Relaxed crystal structures

Hf2TiN (Cmmm), relaxed in r2SCAN:
{"group": "Cmmm", "cell": {"a": 4.57, "b": 9.17, "c": 3.128}, "sites": [["Ti", "2a", 0, 0, 0], ["Hf", "4j", 0, 0.3405, 0.5], ["N", "2b", 0.5, 0, 0]]}
